Relaxed structures from a DFT study of a free-standing 0.63 nm diameter [001] nanowire of TiAl (P4/mmm); indices of the four-atom cell, 8 atoms per repeat

They can include metastable forms, forms that only their symmetry keeps from distorting, and reference structures, such as a clean host or a free molecule. Many lattices were held, and may come from another functional.

A wire (4 Al and 4 Ti atoms), relaxed in PBEsol:
8
Lattice="4.0631 0 0 0 16.7 0 0 -8.35 14.4626" pbc="T F F"
Ti 2.032 2.828 5.642
Ti 2.032 5.522 5.643
Al 0 4.175 6.795
Al 0 1.555 6.927
Al 0 6.795 6.927
Ti 2.032 2.839 8.224
Ti 2.032 5.512 8.223
Al 0 4.175 9.471

A wire (4 Al and 4 Ti atoms), relaxed in r2SCAN:
8
Lattice="4.0631 0 0 0 16.7 0 0 -8.35 14.4626" pbc="T F F"
Ti 2.032 2.743 5.63
Ti 2.032 5.608 5.63
Al 0 4.175 6.771
Al 0 1.552 6.937
Al 0 6.799 6.937
Ti 2.032 2.809 8.246
Ti 2.032 5.541 8.247
Al 0 4.175 9.452

A wire (4 Al and 4 Ti atoms, net moment 4.3 μB), relaxed in r2SCAN:
8
Lattice="4.0631 0 0 0 16.7 0 0 -8.35 14.4626" pbc="T F F"
Ti 2.032 2.75 5.643
Ti 2.032 5.6 5.644
Al 0 4.175 6.763
Al 0 1.51 6.979
Al 0 6.84 6.979
Ti 2.032 2.843 8.193
Ti 2.032 5.507 8.194
Al 0 4.175 9.457
